Crystal record: Fe7InCN (P42/mmc)

This crystal was modelled from Fe7InN2 (Fm-3m; itself a constructed crystal) by replacing 50% of the N by C in an ordered pattern, then rearranging the C and N atoms into a pattern of space group P42/mmc.

How was it computed?
We optimised the atoms and lattice with plane-wave PBEsol in our DFT code, keeping the symmetry. We then ran the hybrid HSE06 (VASP) on the result. For comparison we relaxed it with the machine-learned potential MACE-MPA-0.

Computing times, on virtual CPUs of a shared AMD EPYC server
Method | k-points | One run
PBEsol (our DFT code) | 6×6×4 | 3 min on 1 CPU
r2SCAN (VASP) | 6×6×4 | not given
HISS (our DFT code) | 6×6×4 | 2.2 min on 16 CPUs
HSE06 (VASP) | 3×3×3 | not given
MACE-MPA-0 | n/a | under 1 s on 1 CPU
PBEsol+DMFT (w2dynamics) | 6×6×6 | not given
One run is the wall time to compute the 20-atom cell from scratch, at fixed geometry with those k-points, plus any analysis of its bands, orbitals and charges, which differs between methods. DMFT's k-points and times are for primitive cells, which can have fewer atoms, and one run covers its bands and all the iterations of its loop.

The formation energy's elemental references include diamond-cubic C. The spins were started parallel, and another order may lie lower. A review of the runs doubts the spin moment per atom from HISS (our DFT code), as the run may have ended in a false, metastable or unconverged electronic or spin state.

Where are the atoms?
data_Fe7InCN
_symmetry_space_group_name_H-M 'P42/mmc'
_symmetry_Int_Tables_number 131
_cell_length_a 5.303
_cell_length_b 5.303
_cell_length_c 7.488
_cell_angle_alpha 90
_cell_angle_beta 90
_cell_angle_gamma 90
loop_
_atom_site_label
_atom_site_fract_x
_atom_site_fract_y
_atom_site_fract_z
C1 0.5 0.5 0.25
N1 0 0 0.25
Fe1 0 0.5 0
Fe2 0.2484 0.2484 0.25
Fe3 0.5 0.5 0
Fe4 0 0 0
In1 0.5 0 0

What does the calculation predict?
Method | Formation energy (eV/atom) | Spin moment per atom (μB) | Volume per atom (Å³) | Bulk modulus (GPa)
PBEsol | −0.025 | 1.04 | 10.53 | n/a
HSE06 | n/a | 1.87 | n/a | n/a
MACE-MPA-0 | 0.050 | n/a | 11.21 | 193

It has no band gap in PBEsol, and the states at the Fermi level are mainly Fe d. It has none in HISS either. The hybrid HSE06 in our DFT code has no result, as its electronic state failed the program's own checks. Dynamical mean-field theory (PBEsol+DMFT in w2dynamics; U = 7.2 eV and J = 0.82 eV on Fe d; a static U of 6 eV on N p) describes the paramagnet at 600 K. Such results depend on U and J, and some true Mott insulators stay metals. The paramagnet is a metal whose carriers scatter off the localised d electrons of Fe, so no mass enhancement is given. It has unscreened d moments of up to 2.7 μB.

What is known of its stability?
At 0 K, MACE-MPA-0 finds no imaginary vibration in a supercell of 80 atoms.